Relaxed structures from a DFT study of these cases:
- an O vacancy with added H near the interface of amorphous HfO2 on amorphous InGa3Zn2O8
- an O vacancy near the interface of amorphous HfO2 on amorphous InGa3Zn2O8

They can include metastable forms and reference structures, such as a clean host or a free molecule. Learned potentials proposed many of the starting structures, and made any amorphous part.

A periodic cell (Ga30HHf40In10O159Zn20, charge +3), relaxed in r2SCAN:
260
Lattice="11 0 0 0 11 0 0 0 25.96" pbc="T T T"
O 6.23 8.426 0.006
Ga 0.83 4.919 0.116
O 0.611 1.457 0.514
Ga 1.798 9.405 0.544
O 4.378 10.963 0.668
O 4.484 5.742 0.815
O 0.455 8.153 0.847
Zn 4.826 1.869 0.923
O 10.234 5.868 0.923
O 3.409 8.472 0.951
In 9.708 2.444 1.067
O 7.696 9.977 1.299
O 1.794 5.63 1.586
Zn 7.278 0.837 1.728
O 7.161 5.827 1.697
Zn 7.084 7.97 1.735
In 9.788 9.823 1.806
O 1.042 10.398 1.939
Zn 5.645 4.571 2.045
O 3.205 2.003 2.109
Ga 4.535 9.784 2.12
Ga 1.435 1.328 2.202
O 6.173 2.642 2.174
Zn 2.646 3.886 2.216
Ga 0.467 6.832 2.234
O 9.014 7.802 2.293
O 9.363 0.863 2.487
Ga 8.884 5.584 2.473
In 3.449 6.819 2.484
O 0.816 3.17 2.612
O 8.954 3.7 2.574
O 5.29 8.089 2.864
O 5.818 0.055 3.047
O 1.67 7.84 3.233
O 3.968 4.804 3.382
O 10.55 5.866 3.543
O 3.352 10.203 3.48
Zn 7.546 2.87 3.592
Zn 4.133 1.09 3.654
Ga 1.505 9.669 3.681
Ga 0.218 4.191 4.024
O 10.349 9.59 4.016
O 1.146 0.741 4.053
O 8.142 6.046 4.242
In 9.149 7.871 4.432
In 10.083 0.813 4.512
Ga 6.784 10.618 4.53
Ga 5.597 7.799 4.697
O 3.63 6.965 4.812
O 7.202 8.856 4.761
O 8.037 0.978 4.944
O 10.327 3.024 5.143
O 6.633 3.538 5.103
Ga 3.364 5.103 5.143
O 1.505 4.947 5.249
O 3.671 1.935 5.277
Ga 7.318 5.136 5.566
O 1.74 9.455 5.606
O 5.964 6.354 5.754
In 1.998 0.892 5.96
Ga 2.907 8.129 6.029
O 5.924 0.239 6.055
Zn 5.091 2.867 6.151
O 10.088 7.508 6.409
O 4.691 8.67 6.387
O 10.746 0.148 6.508
Zn 0.052 9.223 6.607
Zn 0.765 6.083 6.677
Ga 7.529 1.153 6.771
O 3.993 4.477 6.77
Ga 10.656 3.213 6.934
O 8.196 5.151 7.231
Ga 4.825 10.343 7.175
O 1.159 2.24 7.324
Zn 5.584 7.119 7.422
O 9.177 2.185 7.547
O 2.098 7.309 7.496
O 3.118 10.947 7.523
O 6.405 2.394 7.589
Ga 8.928 6.786 7.719
O 8.292 10.7 7.78
O 10.919 4.799 7.869
O 7.354 7.717 8.108
Ga 9.959 0.479 8.189
Ga 3.772 4.655 8.608
In 7.946 3.564 8.701
O 0.385 9.685 8.65
O 5.772 10.344 8.74
Zn 2.193 2.251 8.835
O 4.579 6.389 8.879
Ga 7.436 9.419 8.856
Ga 2.196 10.148 8.936
Zn 5.569 1.545 9.18
O 3.98 2.903 9.187
O 9.947 6.902 9.275
Ga 2.671 7.224 9.357
O 3.476 8.947 9.53
Ga 10.604 5.218 9.723
O 2.353 5.4 9.667
O 2.066 0.59 10.04
O 9.945 0.815 10.021
Ga 10.653 8.581 10.046
O 7.244 2.046 10.071
O 9.589 3.712 10.106
O 6.897 4.77 10.075
H 0.408 2.922 10.198
O 8.884 9.222 10.155
In 6.168 6.607 10.309
O 1.335 3.042 10.48
O 6.436 8.673 10.494
O 1.274 7.775 10.576
Ga 4.853 9.82 10.613
O 4.906 0.663 10.767
Ga 8.387 0.992 11.031
Zn 0.525 0.373 11.153
In 3.39 1.865 11.319
Zn 7.028 3.459 11.529
Ga 1.913 4.741 11.52
O 0.106 5.252 11.516
Ga 7.904 9.004 11.726
O 3.544 3.881 11.788
O 4.941 6.605 11.944
O 0.049 9.557 11.88
In 10.083 3.241 12.188
O 7.664 10.746 12.218
O 4.617 9.387 12.371
O 8.225 2.174 12.505
Ga 1.123 8.002 12.489
O 10.864 1.319 12.714
Ga 4.661 4.99 12.672
O 2.673 0.821 12.928
O 2.135 6.282 12.861
O 7.646 7.752 12.968
O 6.206 4.112 13.063
O 1.182 3.659 13.227
Zn 5.699 7.991 13.184
O 10.594 7.353 13.397
Zn 10.354 10.439 13.467
Zn 3.475 10.145 13.631
O 9.602 4.356 13.839
Hf 0.267 5.524 13.896
O 2.096 8.606 14.032
Hf 7.32 0.883 14.136
Hf 1.436 1.86 14.119
O 4.293 5.217 14.502
Zn 8.893 7.324 14.485
O 8.886 10.743 14.685
O 5.615 2.043 14.759
Hf 3.181 6.933 14.752
O 4.945 7.943 14.939
O 0.554 10.946 15.037
Hf 5.811 4.039 15.131
O 6.104 10.621 15.246
O 8.33 2.186 15.362
O 1.661 5.647 15.392
O 2.858 2.341 15.496
O 3.3 10.515 15.515
O 0.121 2.402 15.614
O 7.377 5.112 15.667
O 10.11 5.946 15.664
Hf 9.208 4.069 15.902
O 7.986 8.018 16.017
Hf 9.861 0.901 16.101
Hf 4.535 0.962 16.153
Hf 1.536 9.508 16.164
Hf 6.16 8.882 16.432
O 2.692 7.71 16.601
O 0.008 8.133 16.683
O 5.404 4.002 17.09
O 10.979 4.156 17.15
Hf 0.709 6.247 17.124
Hf 1.789 3.04 17.152
O 10.14 10.412 17.448
O 5.925 1.231 17.599
O 5.501 7.211 17.551
Hf 9.138 8.518 17.696
O 8.454 4.287 17.769
Hf 6.85 5.624 17.85
O 3.478 1.917 17.883
O 9.481 1.864 17.874
O 7.486 9.71 17.879
O 4.915 9.758 17.888
O 2.128 10.133 17.886
O 2.215 4.843 18.034
Hf 3.689 8.099 18.446
O 1.014 1.786 18.493
O 8.258 6.882 18.635
Hf 5.252 2.856 18.822
O 10.767 5.794 18.947
Hf 10.063 3.666 18.968
O 1.661 7.525 18.976
Hf 10.061 0.426 19.231
Hf 6.398 10.969 19.202
Hf 2.662 0.528 19.317
O 6.125 4.75 19.494
O 10.138 8.484 19.509
O 3.854 6.48 19.677
O 6.902 2.107 19.789
Hf 1.784 5.632 19.944
O 4.61 0.964 19.984
O 3.248 9.446 20.077
O 8.344 10.828 20.09
O 0.765 10.818 20.173
O 8.877 4.572 20.326
O 9.888 2.081 20.443
O 4.158 3.479 20.441
O 0.746 3.904 20.352
Hf 9.46 6.56 20.46
Hf 0.962 8.801 20.496
O 6.105 9.774 20.896
O 2.348 1.611 21.131
Hf 4.729 5.361 21.205
Hf 7.543 3.323 21.258
O 0.4 6.836 21.282
O 8.019 7.718 21.308
Hf 0.553 2.284 21.561
O 2.656 5.647 21.765
Hf 8.054 9.668 21.783
Hf 4.351 9.08 21.87
O 10.225 9.489 21.913
Hf 4.191 2.04 22.003
O 6.613 4.954 22.033
O 5.258 7.218 22.041
O 2.268 8.494 22.143
O 6.202 2.19 22.495
O 9.126 5.804 22.536
O 4.229 10.995 22.535
O 8.702 2.832 22.867
O 4.208 3.998 22.904
Hf 7.209 6.735 22.968
Hf 1.625 6.825 23.083
O 0.53 3.475 23.16
O 0.404 0.959 23.274
O 7.099 8.78 23.448
O 8.622 10.804 23.468
Hf 10.602 10.181 23.711
Hf 9.684 4.359 23.801
O 3.178 1.765 24.041
O 0.343 8.27 23.996
O 4.21 8.944 24.043
Hf 7.117 2.237 24.373
O 3.056 6.358 24.45
O 0.267 5.837 24.478
O 5.738 5.979 24.503
Hf 3.945 10.898 24.567
O 6.077 0.366 24.677
Hf 1.282 2.163 24.72
Hf 4.13 4.493 24.778
O 8.367 6.782 24.787
O 8.046 3.994 24.984
O 1.929 10.442 25.016
Hf 7.462 9.964 25.128
O 5.45 3.047 25.398
Hf 10.147 7.406 25.38
Hf 4.583 7.48 25.377
O 10.662 3.525 25.519
O 9.57 9.471 25.475
O 2.332 3.823 25.58
Zn 7.204 5.512 25.783
O 8.185 1.355 25.913

A periodic cell (Ga30HHf40In10O159Zn20, charge +1), relaxed in r2SCAN:
260
Lattice="11 0 0 0 11 0 0 0 25.96" pbc="T T T"
O 6.263 8.401 0.017
Ga 0.862 4.846 0.185
O 0.63 1.331 0.387
Ga 1.805 9.368 0.557
O 4.511 5.737 0.739
O 4.264 10.983 0.664
O 10.278 5.843 0.948
O 0.469 8.115 0.86
O 3.434 8.45 0.916
Zn 4.769 1.879 0.977
In 9.749 2.426 1.093
O 7.714 9.951 1.317
Zn 7.294 0.844 1.7
O 1.827 5.51 1.674
O 7.175 5.85 1.709
Zn 7.072 7.963 1.782
In 9.803 9.792 1.818
O 1.072 10.38 1.962
Ga 1.419 1.288 2.133
O 6.22 2.617 2.133
Zn 5.693 4.57 2.058
Ga 4.489 9.76 2.09
O 3.167 2.022 2.185
Ga 0.514 6.78 2.269
O 9.014 7.766 2.345
O 0.6 3.022 2.391
O 9.344 0.849 2.474
Ga 8.9 5.623 2.517
In 3.472 6.75 2.467
O 8.927 3.731 2.553
Zn 2.62 3.834 2.699
O 5.226 8.064 2.869
O 5.782 0.044 2.952
O 1.726 7.852 3.155
O 4.234 4.869 3.38
O 3.366 10.162 3.507
Zn 7.546 2.903 3.584
O 10.6 5.803 3.563
Zn 4.081 1.011 3.698
Ga 1.526 9.652 3.747
Ga 0.147 4.064 3.88
O 10.322 9.629 3.981
O 1.181 0.752 4.095
O 8.191 6.036 4.293
Ga 6.758 10.604 4.42
In 10.09 0.78 4.5
In 9.079 7.936 4.494
O 1.884 4.23 4.587
Ga 5.454 7.845 4.72
O 7.107 8.85 4.702
O 3.468 6.854 4.875
O 8.028 0.908 4.95
O 10.23 2.956 5.039
O 6.657 3.527 5.119
Ga 3.456 5.011 5.171
O 3.715 1.988 5.259
Ga 7.244 5.175 5.553
O 1.631 9.276 5.606
O 5.898 6.393 5.722
O 5.828 0.196 5.91
In 1.921 1.302 6.002
Ga 2.755 7.968 6.127
Zn 5.08 2.933 6.157
O 4.571 8.638 6.348
O 9.757 7.898 6.46
O 10.814 0.306 6.584
Ga 7.365 1.05 6.716
Zn 0.036 9.308 6.694
Ga 10.462 3.423 6.793
O 4.084 4.527 6.87
Ga 4.675 10.355 7.033
O 1.071 2.678 7.309
O 7.958 5.184 7.287
O 10.571 5.173 7.271
O 3.003 0.027 7.378
Zn 5.659 7.139 7.436
O 6.309 2.296 7.553
O 9.137 2.344 7.62
Ga 9.169 6.598 7.614
O 2.106 7.369 7.74
O 8.264 10.75 7.782
Ga 9.874 0.669 8.15
O 7.433 7.654 8.18
Zn 0.977 5.828 8.296
O 5.702 10.407 8.549
In 7.689 3.581 8.653
Ga 7.305 9.412 8.704
O 0.452 9.7 8.677
Ga 4.227 4.646 8.82
Ga 2.211 10.327 8.894
Zn 1.761 2.68 9.027
O 4.658 6.614 8.971
Zn 5.405 1.526 9.144
O 3.762 2.845 9.165
O 10.201 6.854 9.253
Ga 2.962 7.347 9.457
O 6.023 4.532 9.64
O 2.411 5.425 9.603
O 3.481 9.171 9.588
O 1.915 0.785 9.943
O 9.791 0.676 10.046
Ga 10.903 8.498 9.99
O 7.122 2.029 10.052
O 9.055 9.232 10.156
H 9.382 10.196 10.169
In 6.594 6.538 10.272
O 6.512 8.878 10.42
O 8.871 4.048 10.462
O 1.062 3.172 10.741
Ga 9.291 5.881 10.726
O 1.476 7.755 10.651
Ga 4.872 9.876 10.669
O 4.82 0.694 10.771
Ga 8.247 1.069 11.07
Zn 0.527 0.435 11.172
In 3.299 1.991 11.214
Ga 1.779 4.82 11.413
Zn 7.117 3.519 11.48
O 3.481 4.014 11.719
O 10.854 5.396 11.696
Ga 7.883 9.016 11.71
O 5.138 6.666 11.8
O 0.139 9.571 11.838
In 10.235 3.209 12.064
O 7.702 10.747 12.236
O 4.681 9.402 12.417
O 8.254 2.179 12.549
Ga 4.688 5.076 12.507
Ga 1.182 8.035 12.523
O 10.9 1.294 12.78
O 2.095 6.292 12.839
O 2.732 0.886 12.89
O 6.207 4.157 12.964
O 7.688 7.886 13.066
Zn 5.722 7.961 13.19
O 1.205 3.71 13.321
O 10.641 7.468 13.481
Zn 10.406 10.388 13.467
Zn 3.525 10.221 13.621
O 9.659 4.241 13.844
Hf 0.229 5.54 13.891
O 2.178 8.632 14.038
Hf 7.394 0.882 14.145
Hf 1.51 1.915 14.098
O 4.295 5.263 14.365
Zn 8.964 7.482 14.532
O 5.695 2.062 14.717
Hf 3.185 6.93 14.739
O 8.93 10.704 14.699
Hf 5.754 4.062 15.041
O 4.962 7.933 14.95
O 0.569 10.849 15.03
O 6.132 10.639 15.269
O 8.429 2.152 15.377
O 1.655 5.68 15.381
O 2.968 2.415 15.476
O 3.335 10.568 15.518
O 7.335 5.101 15.612
O 10.068 5.974 15.647
O 0.324 2.253 15.726
Hf 9.145 4.103 15.848
Hf 9.929 0.861 16.108
Hf 4.576 1.018 16.123
O 7.967 8.008 16.06
Hf 1.584 9.486 16.15
Hf 6.152 8.895 16.442
O 2.723 7.703 16.603
O 0.014 8.137 16.69
O 5.389 3.957 17.019
Hf 1.802 3.014 17.142
O 10.95 4.141 17.081
Hf 0.687 6.233 17.103
O 5.485 7.197 17.545
O 10.121 10.396 17.485
O 5.934 1.215 17.608
O 8.419 4.266 17.74
Hf 9.135 8.509 17.721
Hf 6.832 5.622 17.814
O 9.505 1.84 17.883
O 3.484 1.9 17.877
O 4.931 9.724 17.94
O 7.486 9.7 17.911
O 2.139 10.137 17.877
O 2.183 4.838 18.016
O 1.031 1.8 18.54
Hf 3.686 8.083 18.453
O 8.241 6.86 18.633
Hf 5.262 2.851 18.803
Hf 10.045 3.653 18.921
O 10.745 5.777 18.916
O 1.65 7.519 18.974
Hf 6.394 10.95 19.225
Hf 10.053 0.42 19.253
Hf 2.66 0.522 19.318
O 6.063 4.77 19.428
O 10.129 8.457 19.527
O 3.834 6.464 19.681
O 6.903 2.101 19.793
Hf 1.773 5.625 19.93
O 4.612 0.944 19.984
O 3.234 9.43 20.087
O 8.346 10.817 20.122
O 0.763 10.8 20.171
O 0.72 3.905 20.327
O 8.845 4.543 20.278
O 4.17 3.449 20.433
Hf 9.455 6.518 20.445
O 9.849 2.087 20.457
Hf 0.96 8.782 20.512
O 6.121 9.755 20.929
O 2.348 1.614 21.131
Hf 4.733 5.327 21.191
Hf 7.598 3.259 21.285
O 0.4 6.803 21.266
O 8.033 7.691 21.302
Hf 0.543 2.291 21.539
O 2.649 5.595 21.751
Hf 8.085 9.634 21.806
Hf 4.355 9.05 21.868
O 10.255 9.469 21.926
Hf 4.198 2.016 22.003
O 6.632 4.906 21.986
O 5.281 7.186 22.02
O 2.272 8.444 22.148
O 6.216 2.143 22.503
O 9.136 5.74 22.485
O 4.218 10.968 22.52
O 8.702 2.811 22.925
O 4.234 3.976 22.903
Hf 7.229 6.684 22.949
O 0.475 3.478 23.13
Hf 1.623 6.768 23.081
O 0.418 0.935 23.231
O 7.174 8.715 23.482
O 8.653 10.767 23.483
Hf 10.647 10.152 23.736
Hf 9.657 4.375 23.859
O 3.163 1.719 24.017
O 0.327 8.209 23.973
O 4.263 8.925 24.015
Hf 7.102 2.203 24.402
O 3.089 6.358 24.413
O 0.303 5.792 24.512
O 5.783 5.967 24.467
Hf 3.917 10.864 24.558
O 6.065 0.315 24.699
Hf 1.265 2.174 24.669
O 8.45 6.626 24.749
Hf 4.135 4.479 24.789
O 8.018 3.949 25.031
O 1.915 10.302 24.956
Hf 7.488 9.95 25.146
O 5.42 3.003 25.403
Hf 10.181 7.359 25.394
Hf 4.62 7.458 25.357
O 10.665 3.496 25.525
O 2.324 3.818 25.478
O 9.589 9.421 25.49
Zn 7.199 5.493 25.806
O 8.21 1.298 25.889

A periodic cell (Ga30HHf40In10O159Zn20, charge +1), relaxed in r2SCAN:
260
Lattice="11 0 0 0 11 0 0 0 25.96" pbc="T T T"
O 6.285 8.385 0.007
Ga 0.858 4.841 0.202
O 0.624 1.331 0.379
Ga 1.808 9.353 0.554
O 4.511 5.731 0.732
O 4.278 10.978 0.663
O 0.511 8.064 0.836
O 3.443 8.447 0.917
Zn 4.763 1.88 0.982
O 10.269 5.83 0.957
In 9.729 2.428 1.089
O 7.69 9.954 1.325
Zn 7.277 0.843 1.72
O 1.827 5.504 1.689
O 7.171 5.852 1.708
Zn 7.068 7.96 1.788
In 9.783 9.799 1.826
O 1.04 10.365 1.942
Ga 1.4 1.289 2.128
O 6.21 2.606 2.141
Zn 5.703 4.563 2.076
Ga 4.493 9.761 2.099
O 3.155 2.018 2.18
Ga 0.503 6.77 2.278
O 9.019 7.771 2.337
O 0.589 3.03 2.386
O 9.336 0.848 2.467
O 8.888 3.711 2.549
Ga 8.887 5.597 2.525
In 3.466 6.753 2.467
Zn 2.627 3.831 2.707
O 5.225 8.062 2.873
O 5.767 0.042 2.99
O 1.706 7.847 3.171
O 4.24 4.878 3.384
O 3.342 10.159 3.489
Zn 7.539 2.865 3.618
O 10.581 5.791 3.568
Zn 4.059 1.007 3.7
Ga 1.503 9.658 3.731
Ga 0.161 4.063 3.89
O 10.305 9.625 3.99
O 1.168 0.749 4.07
O 8.158 6.028 4.29
In 10.076 0.782 4.495
In 9.056 7.926 4.487
Ga 6.736 10.615 4.471
O 1.895 4.253 4.582
Ga 5.451 7.843 4.728
O 7.097 8.853 4.704
O 8.01 0.938 4.938
O 3.478 6.873 4.868
O 10.223 2.948 5.021
O 6.615 3.522 5.123
Ga 3.468 5.024 5.178
O 3.694 1.963 5.271
Ga 7.211 5.165 5.559
O 1.629 9.324 5.601
O 5.886 6.404 5.75
O 5.868 0.184 5.998
In 1.911 1.229 6.008
Ga 2.747 8.002 6.099
Zn 5.059 2.894 6.185
O 4.562 8.647 6.37
O 9.739 7.874 6.451
O 10.804 0.305 6.555
Zn 0.001 9.303 6.652
Ga 7.439 1.081 6.753
Ga 10.433 3.368 6.788
O 4.082 4.524 6.875
Ga 4.727 10.336 7.125
O 1.048 2.632 7.301
O 10.531 5.121 7.259
O 7.93 5.155 7.29
O 3.038 0.022 7.409
Zn 5.612 7.164 7.459
O 6.294 2.277 7.583
O 9.081 2.278 7.565
Ga 9.145 6.565 7.599
O 2.041 7.372 7.678
O 8.294 10.723 7.784
Ga 9.914 0.594 8.196
O 7.409 7.614 8.198
Zn 0.905 5.836 8.283
In 7.689 3.553 8.664
O 0.38 9.787 8.652
O 5.755 10.33 8.655
Ga 4.225 4.651 8.822
Ga 7.447 9.374 8.807
Ga 2.176 10.329 8.888
Zn 1.755 2.664 9.005
O 4.607 6.624 9.011
Zn 5.412 1.52 9.185
O 3.759 2.844 9.165
O 10.188 6.849 9.219
Ga 2.86 7.359 9.384
O 3.447 9.153 9.536
O 6.022 4.557 9.638
O 2.356 5.446 9.579
O 1.911 0.769 9.96
O 9.86 0.942 10.037
Ga 10.748 8.607 9.979
O 7.114 2.02 10.089
O 8.959 9.207 10.114
In 6.677 6.543 10.186
O 8.877 4.05 10.453
O 6.479 8.761 10.491
O 1.374 7.826 10.585
Ga 4.891 9.845 10.581
O 1.099 3.159 10.737
Ga 9.322 5.878 10.702
O 4.798 0.654 10.795
Ga 8.284 0.996 11.026
Zn 0.45 0.426 11.122
In 3.272 1.975 11.196
Ga 1.779 4.825 11.373
Zn 7.145 3.483 11.506
O 3.501 4.032 11.643
O 10.877 5.375 11.672
Ga 7.972 9.011 11.665
H 4.497 7.367 11.755
O 5.165 6.663 11.889
O 0.081 9.592 11.851
In 10.245 3.176 12.008
O 7.637 10.733 12.223
O 4.507 9.189 12.304
O 8.29 2.135 12.526
Ga 1.154 8.046 12.471
Ga 4.643 5.017 12.564
O 10.956 1.309 12.789
O 2.15 6.325 12.774
O 2.804 0.913 12.928
O 6.22 4.205 12.952
O 7.739 7.955 13.095
O 1.275 3.733 13.306
Zn 5.878 8.242 13.339
O 10.644 7.437 13.436
Zn 10.421 10.421 13.474
Zn 3.486 10.187 13.562
O 9.704 4.208 13.823
Hf 0.248 5.525 13.857
O 2.144 8.629 14.024
Hf 7.419 0.887 14.117
Hf 1.535 1.938 14.085
O 4.292 5.261 14.39
Zn 9.011 7.498 14.551
O 5.724 2.068 14.712
Hf 3.186 6.956 14.729
O 8.943 10.717 14.697
O 4.962 7.958 14.965
O 0.576 10.852 15.042
Hf 5.771 4.061 15.06
O 6.139 10.614 15.224
O 8.452 2.164 15.365
O 1.665 5.704 15.351
O 3 2.424 15.481
O 3.354 10.552 15.484
O 7.349 5.106 15.598
O 10.083 5.976 15.614
O 0.359 2.254 15.726
Hf 9.161 4.111 15.828
Hf 9.946 0.874 16.108
Hf 4.579 1.014 16.101
O 7.98 8.019 16.066
Hf 1.595 9.495 16.145
Hf 6.168 8.909 16.478
O 2.73 7.707 16.596
O 0.019 8.14 16.683
O 5.403 3.962 17.022
Hf 1.819 3.017 17.141
O 10.96 4.15 17.064
Hf 0.697 6.233 17.086
O 5.497 7.199 17.542
O 10.127 10.406 17.487
O 5.93 1.204 17.597
O 8.433 4.274 17.721
Hf 9.153 8.519 17.725
Hf 6.848 5.626 17.822
O 9.516 1.848 17.881
O 3.492 1.902 17.876
O 7.498 9.711 17.922
O 2.159 10.155 17.865
O 2.19 4.851 18.001
O 4.941 9.722 17.958
O 1.039 1.811 18.54
Hf 3.689 8.083 18.456
O 8.249 6.868 18.631
Hf 5.267 2.848 18.803
Hf 10.055 3.661 18.91
O 10.751 5.787 18.901
O 1.657 7.53 18.97
Hf 6.402 10.961 19.241
Hf 10.059 0.429 19.257
Hf 2.664 0.53 19.32
O 6.07 4.771 19.426
O 10.138 8.464 19.529
O 3.84 6.465 19.678
O 6.91 2.099 19.785
Hf 1.777 5.635 19.924
O 4.617 0.948 19.986
O 3.234 9.431 20.089
O 8.356 10.825 20.132
O 0.771 10.801 20.16
O 0.724 3.917 20.318
O 8.843 4.545 20.256
O 4.179 3.451 20.431
Hf 9.463 6.518 20.441
O 9.854 2.098 20.458
Hf 0.968 8.788 20.52
O 6.131 9.764 20.943
O 2.346 1.629 21.13
Hf 4.735 5.327 21.196
Hf 7.608 3.261 21.285
O 0.407 6.805 21.258
O 8.043 7.695 21.297
Hf 0.543 2.312 21.546
O 2.651 5.597 21.746
Hf 8.101 9.635 21.814
Hf 4.357 9.052 21.873
O 10.271 9.481 21.929
Hf 4.197 2.02 22.009
O 6.636 4.904 21.983
O 5.291 7.188 22.015
O 2.277 8.442 22.155
O 6.219 2.143 22.493
O 9.144 5.732 22.458
O 4.205 10.97 22.517
O 8.697 2.828 22.934
O 4.235 3.979 22.904
Hf 7.24 6.68 22.942
O 0.467 3.495 23.134
Hf 1.622 6.762 23.086
O 0.422 0.942 23.23
O 7.214 8.701 23.495
O 8.667 10.767 23.492
Hf 10.659 10.155 23.746
Hf 9.638 4.401 23.883
O 3.159 1.721 24.02
O 0.313 8.201 23.965
O 4.278 8.926 24.015
Hf 7.098 2.195 24.401
O 3.098 6.362 24.405
O 0.31 5.792 24.524
O 5.791 5.964 24.462
Hf 3.914 10.864 24.559
O 6.06 0.307 24.679
Hf 1.259 2.186 24.669
O 8.483 6.544 24.727
Hf 4.135 4.479 24.797
O 1.913 10.287 24.951
O 8.016 3.921 25.064
Hf 7.49 9.96 25.157
O 5.415 2.995 25.399
Hf 10.183 7.356 25.402
Hf 4.631 7.455 25.358
O 10.66 3.496 25.527
O 2.323 3.823 25.482
O 9.593 9.412 25.508
Zn 7.189 5.478 25.81
O 8.196 1.269 25.884
